Relaxed surfaces of CeHf7O16 (P-1)

Miller indices refer to the conventional cell with roughly a = 8.6 Å, b = 8.6 Å, c = 9.6 Å, alpha = 110.4°, beta = 107.4°, gamma = 105.7°. A slab's termination, or an adsorbate's site, needn't be the most stable one. Unless it was free, the lattice is the bulk crystal's, which may come from another functional.

A (11-3) slab with C added as an adsorbate (CCe6Hf42O96, net moment 1.4 μB), relaxed in RPBE with the first 92 atoms held:
145
Lattice="13.8967 0 0 6.6941 13.3781 0 0 0 24.6533" pbc="T T F"
O 15.458 7.896 6.497
O 11.718 1.035 6.577
O 4.97 1.15 6.637
O 8.36 7.802 6.624
O 17.683 9.881 6.749
O 2.023 0.17 7.031
O 12.068 6.889 7.008
O 8.677 0.407 7.088
O 13.719 3.659 7.098
O 5.271 6.931 7.112
O 6.751 3.564 7.209
O 10.11 10.282 7.182
Ce 13.652 1.262 7.305
O 13.822 10.31 7.395
Hf 17.247 7.992 7.5
O 6.398 12.385 7.499
Hf 6.673 1.431 7.599
O 3.594 3.37 7.586
O 10.519 3.359 7.647
O 3.021 5.806 7.613
Hf 10.086 7.909 7.568
O 9.944 5.801 7.748
O 7.009 9.986 7.749
Hf 8.477 11.622 7.732
Hf 5.013 4.967 7.801
Hf 11.97 4.983 7.822
Ce 13.925 7.989 7.855
Hf 15.079 11.91 7.856
Hf 3.541 1.271 8.041
Hf 15.571 4.263 8.047
Hf 18.938 10.839 7.967
O 13.219 12.688 7.987
Hf 10.395 1.316 8.087
Hf 6.948 7.919 8.058
Hf 11.907 10.971 8.115
Hf 8.601 4.267 8.151
O 17.235 12.234 8.474
O 7.112 5.724 8.558
O 14.026 5.688 8.589
O 10.505 12.45 8.622
O 1.568 2.262 8.726
O 8.419 2.284 8.848
O 11.799 8.992 8.796
O 4.859 8.871 8.852
O 12.29 1.535 9.069
O 8.871 8.131 9.137
O 15.884 8.323 9.058
O 5.412 1.66 9.165
O 8.321 11.821 9.715
O 4.762 5.119 9.78
O 11.803 5.179 9.816
O 15.089 11.869 9.854
O 19.023 11.14 10.115
O 8.966 4.458 10.225
O 15.818 4.502 10.154
O 12.197 11.194 10.228
O 3.249 0.967 10.422
O 10.154 0.966 10.352
O 6.667 7.745 10.382
O 13.594 7.666 10.46
Hf 17.082 12.096 10.647
Hf 13.791 5.454 10.674
Hf 10.226 12.149 10.721
Ce 6.825 5.483 10.816
Hf 1.713 2.384 10.918
O 13.624 3.387 10.942
Hf 8.644 2.346 11.021
Hf 4.99 9.054 10.953
Hf 12.019 9.062 10.994
O 10.012 10.077 10.992
O 16.901 10.064 11.018
O 14.179 0.877 11.059
Hf 12.226 1.826 11.132
O 6.691 3.295 11.094
O 10.664 7.486 11.135
O 7.247 0.785 11.212
Hf 5.26 1.789 11.235
O 17.553 7.473 11.161
Hf 8.678 8.496 11.201
Hf 15.545 8.488 11.159
Ce 6.842 12.067 11.337
Hf 3.441 5.402 11.432
Hf 10.482 5.454 11.507
Hf 13.773 12.097 11.479
O 3.724 3.205 11.732
O 13.971 9.884 11.694
O 10.716 3.206 11.801
O 7.001 9.805 11.772
O 15.368 6.356 11.925
O 18.598 13.092 11.928
O 8.541 6.41 12.038
O 11.746 13.049 12
O 12.436 5.697 12.35
O 15.765 12.288 12.365
O 8.935 12.413 12.43
O 5.308 5.724 12.503
O 1.536 2.559 13.011
O 11.631 9.233 13.115
O 4.798 9.377 13.05
O 8.739 2.419 13.249
O 12.367 1.923 13.32
O 15.779 8.499 13.345
O 8.707 8.652 13.344
O 5.36 1.879 13.448
O 3.133 5.09 13.574
O 10.277 5.133 13.692
O 6.562 11.812 13.697
O 13.575 12.091 13.796
Hf 10.64 3.057 13.882
Hf 15.634 6.566 14.017
Hf 19.072 13.256 13.993
Hf 3.391 2.91 14.094
O 14.307 4.882 14.142
Hf 8.562 6.68 14.147
Hf 6.742 9.594 14.077
Hf 11.736 13.213 14.067
Hf 12.483 5.708 14.346
Hf 5.186 5.915 14.44
Ce 13.564 9.5 14.371
Hf 15.67 12.236 14.382
Hf 8.576 12.526 14.376
O 6.643 7.514 14.492
O 17.661 11.917 14.48
O 3.256 0.799 14.551
Hf 14.207 2.789 14.588
Hf 17.525 9.398 14.649
O 10.56 11.691 14.589
O 7.288 5.088 14.664
Hf 10.298 9.483 14.694
Ce 6.975 2.901 14.82
O 14.122 0.655 14.939
O 13.771 7.216 14.85
O 17.467 7.285 15.011
O 10.73 1.2 15.14
O 12.208 3.839 15.119
O 8.358 10.555 15.097
O 4.9 3.992 15.157
O 15.644 10.45 15.194
O 9.996 7.473 15.272
O 1.988 3.068 15.543
O 5.325 9.71 15.556
C 9.568 1.404 15.739
O 11.96 9.584 15.761
O 8.733 0.422 15.876
O 9.272 2.623 16.007

A (11-3) slab with O added as an adsorbate (Ce6Hf42O97), relaxed in RPBE with the first 92 atoms held:
145
Lattice="13.8967 0 0 6.6941 13.3781 0 0 0 24.6533" pbc="T T F"
O 15.458 7.896 6.497
O 11.718 1.035 6.577
O 4.97 1.15 6.637
O 8.36 7.802 6.624
O 17.683 9.881 6.749
O 2.023 0.17 7.031
O 12.068 6.889 7.008
O 8.677 0.407 7.088
O 13.719 3.659 7.098
O 5.271 6.931 7.112
O 6.751 3.564 7.209
O 10.11 10.282 7.182
Ce 13.652 1.262 7.305
O 13.822 10.31 7.395
Hf 17.247 7.992 7.5
O 6.398 12.385 7.499
Hf 6.673 1.431 7.599
O 3.594 3.37 7.586
O 10.519 3.359 7.647
O 3.021 5.806 7.613
Hf 10.086 7.909 7.568
O 9.944 5.801 7.748
O 7.009 9.986 7.749
Hf 8.477 11.622 7.732
Hf 5.013 4.967 7.801
Hf 11.97 4.983 7.822
Ce 13.925 7.989 7.855
Hf 15.079 11.91 7.856
Hf 3.541 1.271 8.041
Hf 15.571 4.263 8.047
Hf 18.938 10.839 7.967
O 13.219 12.688 7.987
Hf 10.395 1.316 8.087
Hf 6.948 7.919 8.058
Hf 11.907 10.971 8.115
Hf 8.601 4.267 8.151
O 17.235 12.234 8.474
O 7.112 5.724 8.558
O 14.026 5.688 8.589
O 10.505 12.45 8.622
O 1.568 2.262 8.726
O 8.419 2.284 8.848
O 11.799 8.992 8.796
O 4.859 8.871 8.852
O 12.29 1.535 9.069
O 8.871 8.131 9.137
O 15.884 8.323 9.058
O 5.412 1.66 9.165
O 8.321 11.821 9.715
O 4.762 5.119 9.78
O 11.803 5.179 9.816
O 15.089 11.869 9.854
O 19.023 11.14 10.115
O 8.966 4.458 10.225
O 15.818 4.502 10.154
O 12.197 11.194 10.228
O 3.249 0.967 10.422
O 10.154 0.966 10.352
O 6.667 7.745 10.382
O 13.594 7.666 10.46
Hf 17.082 12.096 10.647
Hf 13.791 5.454 10.674
Hf 10.226 12.149 10.721
Ce 6.825 5.483 10.816
Hf 1.713 2.384 10.918
O 13.624 3.387 10.942
Hf 8.644 2.346 11.021
Hf 4.99 9.054 10.953
Hf 12.019 9.062 10.994
O 10.012 10.077 10.992
O 16.901 10.064 11.018
O 14.179 0.877 11.059
Hf 12.226 1.826 11.132
O 6.691 3.295 11.094
O 10.664 7.486 11.135
O 7.247 0.785 11.212
Hf 5.26 1.789 11.235
O 17.553 7.473 11.161
Hf 8.678 8.496 11.201
Hf 15.545 8.488 11.159
Ce 6.842 12.067 11.337
Hf 3.441 5.402 11.432
Hf 10.482 5.454 11.507
Hf 13.773 12.097 11.479
O 3.724 3.205 11.732
O 13.971 9.884 11.694
O 10.716 3.206 11.801
O 7.001 9.805 11.772
O 15.368 6.356 11.925
O 18.598 13.092 11.928
O 8.541 6.41 12.038
O 11.746 13.049 12
O 12.477 5.683 12.302
O 15.782 12.34 12.315
O 5.346 5.724 12.439
O 8.887 12.423 12.367
O 1.552 2.552 12.981
O 4.803 9.386 13.021
O 8.579 2.609 13.096
O 11.682 9.246 13.096
O 12.484 1.902 13.291
O 15.757 8.551 13.343
O 8.812 8.668 13.305
O 5.411 1.889 13.428
O 3.161 5.108 13.534
O 6.572 11.821 13.606
O 13.587 12.007 13.642
O 10.328 5.316 13.668
Hf 15.643 6.584 14.032
Hf 18.992 13.3 14.001
Hf 3.432 2.911 14.106
Hf 10.476 2.856 14.059
Hf 6.719 9.606 14.104
Hf 11.833 13.26 14.117
O 14.339 4.885 14.187
Hf 8.631 6.693 14.183
Hf 12.47 5.658 14.299
Ce 13.639 9.589 14.303
Hf 15.736 12.493 14.321
Hf 5.19 5.922 14.42
O 6.668 7.546 14.408
O 17.691 11.717 14.405
Hf 8.575 12.552 14.35
O 3.284 0.796 14.518
O 10.414 0.807 14.5
O 10.564 11.708 14.518
Hf 14.197 2.765 14.55
Hf 17.494 9.57 14.603
O 7.265 5.157 14.657
O 13.728 7.267 14.742
Hf 10.304 9.539 14.655
O 14.116 0.612 14.949
Ce 7.229 2.922 14.898
O 17.45 7.284 14.971
O 12.195 3.776 15.055
O 4.94 4.011 15.122
O 8.364 10.582 15.068
O 15.558 10.591 15.138
O 7.827 0.609 15.368
O 9.906 7.641 15.394
O 2.008 3.035 15.511
O 5.321 9.707 15.545
O 9.182 3.211 15.563
O 12.103 9.678 15.649
O 6.391 0.513 15.705

A (11-3) slab with H added as an adsorbate (Ce6HHf42O96, net moment 0.3 μB), relaxed in r2SCAN with the first 48 atoms held:
145
Lattice="13.6808 0 0 6.5976 13.189 0 0 0 24.5276" pbc="T T F"
O 15.207 7.778 6.508
O 11.544 1.024 6.596
O 4.904 1.116 6.646
O 8.198 7.705 6.636
O 1.975 0.172 7.038
O 11.834 6.774 6.991
O 8.635 0.289 7.094
O 13.486 3.645 7.097
O 5.136 6.861 7.097
O 6.616 3.498 7.233
O 9.938 10.133 7.183
O 16.801 10.127 7.193
Ce 13.449 1.282 7.311
O 13.646 10.065 7.462
Hf 6.615 1.281 7.596
O 3.533 3.34 7.59
O 10.327 3.33 7.605
Hf 9.912 7.819 7.566
Hf 16.88 7.856 7.566
O 6.274 12.26 7.619
O 2.945 5.764 7.69
O 6.835 9.888 7.666
Hf 8.331 11.451 7.718
Hf 4.952 4.896 7.781
Hf 11.751 4.891 7.806
O 9.75 5.747 7.813
Hf 15.097 11.564 7.785
O 13.1 12.41 7.846
Ce 13.639 7.85 7.864
Hf 3.495 1.253 8.026
Hf 6.785 7.843 8.035
Hf 18.573 10.784 8.046
Hf 10.225 1.269 8.101
Hf 8.438 4.191 8.103
Hf 15.305 4.225 8.056
Hf 11.763 10.836 8.071
O 6.963 5.662 8.511
O 13.774 5.607 8.602
O 10.364 12.291 8.586
O 17.109 12.282 8.575
O 1.526 2.251 8.714
O 4.765 8.796 8.744
O 8.292 2.207 8.786
O 11.584 8.849 8.754
O 5.351 1.556 9.127
O 12.101 1.629 9.051
O 8.686 8.09 9.112
O 15.597 8.108 9.085
O 4.655 5.022 9.746
O 8.227 11.611 9.672
O 11.604 5.092 9.786
O 14.929 11.649 9.77
O 15.547 4.464 10.137
O 12.03 11.032 10.148
O 18.727 10.952 10.099
O 8.798 4.37 10.159
O 6.524 7.682 10.292
O 3.193 0.97 10.37
O 10.005 0.962 10.354
O 13.349 7.56 10.418
Hf 13.54 5.396 10.671
Hf 10.085 11.988 10.654
Hf 16.841 11.964 10.659
Ce 6.689 5.396 10.753
Hf 1.682 2.383 10.872
O 13.394 3.381 10.943
Hf 4.911 8.911 10.899
Hf 11.83 8.944 10.91
O 13.961 0.919 11.012
Hf 8.508 2.308 10.962
O 9.863 9.948 10.96
O 16.651 9.919 11.003
O 7.136 0.745 11.095
Hf 12.026 1.823 11.079
O 6.577 3.219 11.052
O 10.479 7.396 11.061
O 17.263 7.372 11.076
Hf 8.553 8.387 11.108
Hf 15.295 8.37 11.108
Hf 5.176 1.75 11.165
Ce 6.759 11.937 11.271
Hf 3.369 5.33 11.384
Hf 10.289 5.344 11.38
Hf 13.586 11.918 11.362
O 13.777 9.746 11.619
O 3.666 3.172 11.688
O 10.534 3.167 11.692
O 6.945 9.639 11.761
O 15.097 6.295 11.902
O 11.581 12.856 11.908
O 18.334 12.938 11.889
O 8.402 6.365 11.95
O 12.204 5.658 12.272
O 15.531 12.224 12.261
O 8.788 12.288 12.305
O 5.223 5.734 12.372
O 1.508 2.584 12.909
O 8.451 2.462 12.992
O 4.789 9.214 12.954
O 11.515 9.202 12.959
O 5.323 1.868 13.333
O 12.239 1.909 13.259
O 8.653 8.53 13.302
O 15.572 8.477 13.284
O 13.352 11.706 13.429
O 3.091 5.045 13.474
O 10.021 5.033 13.472
O 6.48 11.609 13.569
Hf 10.31 2.846 13.946
Hf 6.775 9.474 13.881
Hf 18.698 13.101 13.93
Hf 3.358 2.872 14.014
Hf 8.553 6.527 13.997
Hf 15.358 6.468 13.967
Hf 11.827 13.084 13.98
O 14.035 4.904 14.187
Hf 12.034 5.746 14.25
Ce 13.464 9.467 14.172
O 17.413 11.514 14.241
Hf 15.375 12.428 14.232
Hf 5.122 5.862 14.321
Hf 8.505 12.423 14.256
O 10.217 0.765 14.45
Hf 13.918 2.837 14.435
O 7.157 5.078 14.391
Hf 17.113 9.461 14.382
O 10.504 11.553 14.372
O 3.317 0.787 14.452
O 6.608 7.479 14.478
Hf 10.253 9.457 14.495
O 13.486 7.245 14.571
Ce 7.089 2.834 14.724
O 13.929 0.622 14.788
O 10.313 7.192 14.848
O 7.059 0.455 14.944
O 11.91 3.836 14.942
O 17.197 7.238 14.885
O 4.871 3.964 15.005
O 8.313 10.439 14.955
O 15.302 10.529 15.026
O 1.945 3.006 15.394
O 9.006 3.109 15.444
O 5.224 9.587 15.521
O 11.897 9.526 15.56
H 5.421 8.827 16.078

A (11-3) slab with H added as an adsorbate (Ce6HHf42O96), relaxed in r2SCAN with the first 48 atoms held:
145
Lattice="13.6808 0 0 6.5976 13.189 0 0 0 24.5276" pbc="T T F"
O 15.207 7.778 6.508
O 11.544 1.024 6.596
O 4.904 1.116 6.646
O 8.198 7.705 6.636
O 1.975 0.172 7.038
O 11.834 6.774 6.991
O 8.635 0.289 7.094
O 13.486 3.645 7.097
O 5.136 6.861 7.097
O 6.616 3.498 7.233
O 9.938 10.133 7.183
O 16.801 10.127 7.193
Ce 13.449 1.282 7.311
O 13.646 10.065 7.462
Hf 6.615 1.281 7.596
O 3.533 3.34 7.59
O 10.327 3.33 7.605
Hf 9.912 7.819 7.566
Hf 16.88 7.856 7.566
O 6.274 12.26 7.619
O 2.945 5.764 7.69
O 6.835 9.888 7.666
Hf 8.331 11.451 7.718
Hf 4.952 4.896 7.781
Hf 11.751 4.891 7.806
O 9.75 5.747 7.813
Hf 15.097 11.564 7.785
O 13.1 12.41 7.846
Ce 13.639 7.85 7.864
Hf 3.495 1.253 8.026
Hf 6.785 7.843 8.035
Hf 18.573 10.784 8.046
Hf 10.225 1.269 8.101
Hf 8.438 4.191 8.103
Hf 15.305 4.225 8.056
Hf 11.763 10.836 8.071
O 6.963 5.662 8.511
O 13.774 5.607 8.602
O 10.364 12.291 8.586
O 17.109 12.282 8.575
O 1.526 2.251 8.714
O 4.765 8.796 8.744
O 8.292 2.207 8.786
O 11.584 8.849 8.754
O 5.351 1.556 9.127
O 12.101 1.629 9.051
O 8.686 8.09 9.112
O 15.597 8.108 9.085
O 4.658 5.019 9.745
O 8.227 11.611 9.675
O 11.604 5.091 9.786
O 14.925 11.658 9.768
O 15.547 4.459 10.133
O 12.028 11.031 10.149
O 18.732 10.96 10.098
O 8.798 4.372 10.159
O 6.522 7.67 10.291
O 3.194 0.966 10.367
O 10.006 0.969 10.35
O 13.348 7.565 10.426
Hf 13.547 5.396 10.669
Hf 10.087 11.988 10.654
Hf 16.844 11.964 10.658
Ce 6.684 5.398 10.751
Hf 1.68 2.376 10.871
O 13.397 3.378 10.943
Hf 4.915 8.916 10.899
Hf 11.822 8.942 10.915
O 13.963 0.905 11.011
Hf 8.511 2.314 10.958
O 6.575 3.226 11.041
O 9.86 9.949 10.974
O 16.648 9.92 10.976
O 7.136 0.755 11.094
Hf 12.028 1.819 11.076
O 10.476 7.4 11.07
O 17.267 7.366 11.075
Hf 8.526 8.396 11.121
Hf 15.306 8.369 11.115
Hf 5.173 1.753 11.161
Ce 6.764 11.917 11.284
Hf 3.363 5.329 11.384
Hf 10.29 5.352 11.377
Hf 13.589 11.931 11.355
O 13.778 9.755 11.625
O 3.661 3.164 11.681
O 10.532 3.167 11.698
O 6.921 9.642 11.754
O 15.099 6.286 11.894
O 8.396 6.359 11.945
O 11.585 12.858 11.908
O 18.337 12.946 11.882
O 15.53 12.233 12.25
O 12.21 5.663 12.266
O 8.803 12.283 12.314
O 5.22 5.703 12.37
O 1.509 2.569 12.909
O 4.752 9.219 12.929
O 8.441 2.482 12.99
O 11.533 9.204 12.985
O 5.322 1.877 13.327
O 12.247 1.92 13.256
O 8.672 8.523 13.296
O 15.539 8.464 13.279
O 13.369 11.721 13.431
O 3.075 5.026 13.463
O 10.035 5.049 13.474
O 6.484 11.652 13.549
Hf 10.31 2.856 13.94
Hf 18.7 13.121 13.925
Hf 3.363 2.874 14.004
Hf 8.549 6.527 13.994
Hf 15.363 6.48 13.97
Hf 6.645 9.476 13.99
Hf 11.832 13.088 13.981
Ce 13.542 9.48 14.093
O 14.024 4.906 14.168
Hf 12.053 5.735 14.241
O 17.382 11.571 14.215
Hf 15.392 12.437 14.225
Hf 5.11 5.869 14.321
Hf 8.493 12.429 14.26
O 10.215 0.799 14.446
Hf 13.926 2.837 14.435
O 7.173 5.055 14.408
O 6.611 7.429 14.378
Hf 10.167 9.453 14.437
O 10.574 11.505 14.403
O 3.325 0.769 14.451
Hf 17.217 9.499 14.475
O 13.474 7.261 14.642
Ce 7.082 2.844 14.719
O 13.94 0.632 14.797
O 7.041 0.485 14.946
O 11.908 3.835 14.948
O 10.299 7.222 14.877
O 17.179 7.188 14.861
O 8.316 10.457 14.931
O 4.878 3.956 14.998
O 15.301 10.554 15.047
O 1.953 3.012 15.389
O 8.99 3.111 15.44
O 5.243 9.615 15.405
O 11.737 9.439 15.797
H 11.827 8.598 16.26

A (11-3) slab with H added as an adsorbate (Ce6HHf42O96, net moment 0.5 μB), relaxed in r2SCAN with the first 48 atoms held:
145
Lattice="13.6808 0 0 6.5976 13.189 0 0 0 24.5276" pbc="T T F"
O 15.207 7.778 6.508
O 11.544 1.024 6.596
O 4.904 1.116 6.646
O 8.198 7.705 6.636
O 1.975 0.172 7.038
O 11.834 6.774 6.991
O 8.635 0.289 7.094
O 13.486 3.645 7.097
O 5.136 6.861 7.097
O 6.616 3.498 7.233
O 9.938 10.133 7.183
O 16.801 10.127 7.193
Ce 13.449 1.282 7.311
O 13.646 10.065 7.462
Hf 6.615 1.281 7.596
O 3.533 3.34 7.59
O 10.327 3.33 7.605
Hf 9.912 7.819 7.566
Hf 16.88 7.856 7.566
O 6.274 12.26 7.619
O 2.945 5.764 7.69
O 6.835 9.888 7.666
Hf 8.331 11.451 7.718
Hf 4.952 4.896 7.781
Hf 11.751 4.891 7.806
O 9.75 5.747 7.813
Hf 15.097 11.564 7.785
O 13.1 12.41 7.846
Ce 13.639 7.85 7.864
Hf 3.495 1.253 8.026
Hf 6.785 7.843 8.035
Hf 18.573 10.784 8.046
Hf 10.225 1.269 8.101
Hf 8.438 4.191 8.103
Hf 15.305 4.225 8.056
Hf 11.763 10.836 8.071
O 6.963 5.662 8.511
O 13.774 5.607 8.602
O 10.364 12.291 8.586
O 17.109 12.282 8.575
O 1.526 2.251 8.714
O 4.765 8.796 8.744
O 8.292 2.207 8.786
O 11.584 8.849 8.754
O 5.351 1.556 9.127
O 12.101 1.629 9.051
O 8.686 8.09 9.112
O 15.597 8.108 9.085
O 4.661 5.016 9.746
O 8.219 11.619 9.674
O 11.605 5.088 9.785
O 14.924 11.668 9.768
O 15.549 4.459 10.133
O 12.029 11.034 10.145
O 18.734 10.964 10.099
O 8.797 4.367 10.162
O 6.523 7.675 10.299
O 3.193 0.969 10.361
O 10.002 0.97 10.354
O 13.348 7.561 10.424
Ce 6.686 5.404 10.748
Hf 13.547 5.398 10.67
Hf 10.083 11.986 10.651
Hf 16.839 11.964 10.658
Hf 1.683 2.379 10.87
O 13.399 3.374 10.934
Hf 4.912 8.918 10.901
Hf 11.83 8.945 10.906
O 13.964 0.9 11.005
Hf 8.505 2.314 10.974
O 16.646 9.922 10.966
O 9.86 9.952 10.96
O 7.14 0.759 11.119
Hf 12.041 1.81 11.057
O 6.577 3.225 11.066
O 10.478 7.398 11.063
O 17.271 7.366 11.086
Hf 8.532 8.402 11.133
Hf 15.3 8.375 11.124
Hf 5.168 1.749 11.155
Ce 6.763 11.915 11.286
Hf 3.366 5.33 11.384
Hf 10.29 5.366 11.367
Hf 13.586 11.919 11.361
O 13.781 9.76 11.609
O 3.653 3.158 11.678
O 10.542 3.156 11.687
O 6.931 9.655 11.756
O 15.099 6.286 11.891
O 8.397 6.356 11.941
O 11.581 12.861 11.9
O 18.34 12.949 11.886
O 12.207 5.659 12.269
O 15.529 12.225 12.256
O 8.785 12.297 12.297
O 5.229 5.688 12.377
O 1.497 2.573 12.913
O 4.753 9.255 12.922
O 8.464 2.529 13.034
O 11.535 9.199 12.952
O 12.246 1.942 13.247
O 5.299 1.871 13.322
O 8.692 8.523 13.301
O 15.545 8.47 13.282
O 13.353 11.709 13.43
O 3.07 5.024 13.455
O 10.029 5.028 13.456
O 6.485 11.662 13.547
Hf 10.393 2.858 13.855
Hf 18.691 13.122 13.931
Hf 3.348 2.875 13.997
Hf 8.556 6.534 13.988
Hf 15.366 6.483 13.961
Hf 6.669 9.485 13.995
Hf 11.814 13.079 13.976
O 14.023 4.909 14.202
Hf 12.036 5.767 14.246
Ce 13.495 9.47 14.165
Hf 15.369 12.435 14.228
Hf 5.12 5.885 14.327
O 6.607 7.437 14.349
O 10.502 11.548 14.346
O 17.378 11.589 14.26
Hf 8.491 12.421 14.254
O 10.199 0.825 14.412
O 3.312 0.784 14.455
Hf 13.93 2.847 14.451
O 7.189 5.073 14.49
Hf 10.253 9.465 14.471
Hf 17.221 9.504 14.473
O 13.482 7.255 14.574
Ce 6.986 2.848 14.672
O 13.905 0.646 14.808
O 7.028 0.479 14.938
O 10.329 7.171 14.856
O 17.191 7.191 14.855
O 8.315 10.458 14.946
O 11.89 3.845 14.964
O 4.867 3.959 14.99
O 15.29 10.552 15.043
O 1.954 3.014 15.398
O 5.25 9.608 15.402
O 11.925 9.535 15.529
O 9.168 3.15 15.578
H 9.603 3.589 16.312

A (11-3) slab with H added as an adsorbate (Ce6HHf42O96, net moment 1 μB), relaxed in r2SCAN with the first 48 atoms held:
145
Lattice="13.6808 0 0 6.5976 13.189 0 0 0 24.5276" pbc="T T F"
O 15.207 7.778 6.508
O 11.544 1.024 6.596
O 4.904 1.116 6.646
O 8.198 7.705 6.636
O 1.975 0.172 7.038
O 11.834 6.774 6.991
O 8.635 0.289 7.094
O 13.486 3.645 7.097
O 5.136 6.861 7.097
O 6.616 3.498 7.233
O 9.938 10.133 7.183
O 16.801 10.127 7.193
Ce 13.449 1.282 7.311
O 13.646 10.065 7.462
Hf 6.615 1.281 7.596
O 3.533 3.34 7.59
O 10.327 3.33 7.605
Hf 9.912 7.819 7.566
Hf 16.88 7.856 7.566
O 6.274 12.26 7.619
O 2.945 5.764 7.69
O 6.835 9.888 7.666
Hf 8.331 11.451 7.718
Hf 4.952 4.896 7.781
Hf 11.751 4.891 7.806
O 9.75 5.747 7.813
Hf 15.097 11.564 7.785
O 13.1 12.41 7.846
Ce 13.639 7.85 7.864
Hf 3.495 1.253 8.026
Hf 6.785 7.843 8.035
Hf 18.573 10.784 8.046
Hf 10.225 1.269 8.101
Hf 8.438 4.191 8.103
Hf 15.305 4.225 8.056
Hf 11.763 10.836 8.071
O 6.963 5.662 8.511
O 13.774 5.607 8.602
O 10.364 12.291 8.586
O 17.109 12.282 8.575
O 1.526 2.251 8.714
O 4.765 8.796 8.744
O 8.292 2.207 8.786
O 11.584 8.849 8.754
O 5.351 1.556 9.127
O 12.101 1.629 9.051
O 8.686 8.09 9.112
O 15.597 8.108 9.085
O 4.651 5.015 9.747
O 8.225 11.623 9.673
O 11.607 5.089 9.788
O 14.924 11.663 9.768
O 15.549 4.452 10.138
O 12.027 11.035 10.146
O 18.73 10.962 10.099
O 8.8 4.372 10.159
O 10.004 0.965 10.349
O 6.524 7.681 10.298
O 3.196 0.977 10.364
O 13.348 7.558 10.43
Hf 13.544 5.4 10.671
Hf 10.084 11.985 10.651
Hf 16.838 11.961 10.659
Ce 6.688 5.402 10.753
Hf 1.668 2.372 10.868
Hf 4.92 8.922 10.901
Hf 11.827 8.943 10.908
O 13.956 0.916 11.016
Hf 8.511 2.318 10.963
O 6.574 3.219 11.034
O 13.393 3.378 10.957
O 16.646 9.92 10.97
O 9.857 9.953 10.961
O 7.137 0.75 11.101
Hf 5.198 1.732 11.138
Hf 12.014 1.814 11.062
O 10.482 7.396 11.072
O 17.27 7.369 11.083
Hf 8.532 8.4 11.136
Hf 15.299 8.378 11.129
Ce 6.762 11.918 11.287
Hf 3.364 5.348 11.374
Hf 10.29 5.353 11.376
Hf 13.587 11.912 11.364
O 13.781 9.758 11.612
O 3.672 3.153 11.704
O 10.527 3.156 11.689
O 6.934 9.651 11.77
O 15.101 6.28 11.896
O 8.398 6.359 11.948
O 11.585 12.858 11.909
O 18.329 12.953 11.895
O 12.216 5.646 12.285
O 15.526 12.222 12.256
O 8.802 12.312 12.308
O 5.213 5.694 12.38
O 1.516 2.588 12.932
O 4.758 9.248 12.924
O 8.421 2.503 12.995
O 11.533 9.228 12.951
O 12.257 1.929 13.249
O 5.293 1.882 13.316
O 8.694 8.522 13.311
O 15.551 8.466 13.285
O 13.353 11.714 13.437
O 3.063 4.997 13.457
O 10.017 5.035 13.46
O 6.501 11.686 13.578
Hf 3.465 2.879 13.87
Hf 10.277 2.862 13.941
Hf 18.688 13.116 13.937
Hf 8.56 6.534 13.993
Hf 15.373 6.473 13.965
Hf 6.671 9.484 13.999
Hf 11.828 13.088 13.985
Ce 13.496 9.465 14.173
O 17.383 11.577 14.238
Hf 15.373 12.427 14.229
O 14.075 4.871 14.262
Hf 12.023 5.766 14.257
Hf 5.132 5.882 14.325
Hf 8.503 12.423 14.254
O 10.204 0.801 14.423
Hf 13.814 2.833 14.358
O 6.609 7.442 14.358
O 10.504 11.578 14.372
O 3.31 0.837 14.511
O 7.169 5.08 14.464
Hf 10.258 9.468 14.473
Hf 17.221 9.501 14.47
O 13.485 7.233 14.56
O 13.915 0.698 14.845
Ce 7.091 2.852 14.764
O 10.353 7.174 14.839
O 7.029 0.474 14.949
O 11.905 3.833 14.919
O 17.191 7.175 14.854
O 8.325 10.465 14.945
O 4.853 3.944 14.985
O 15.3 10.55 15.048
O 5.249 9.608 15.404
O 1.94 2.976 15.501
O 9.024 3.123 15.459
O 11.916 9.533 15.539
H 2.128 2.208 16.05
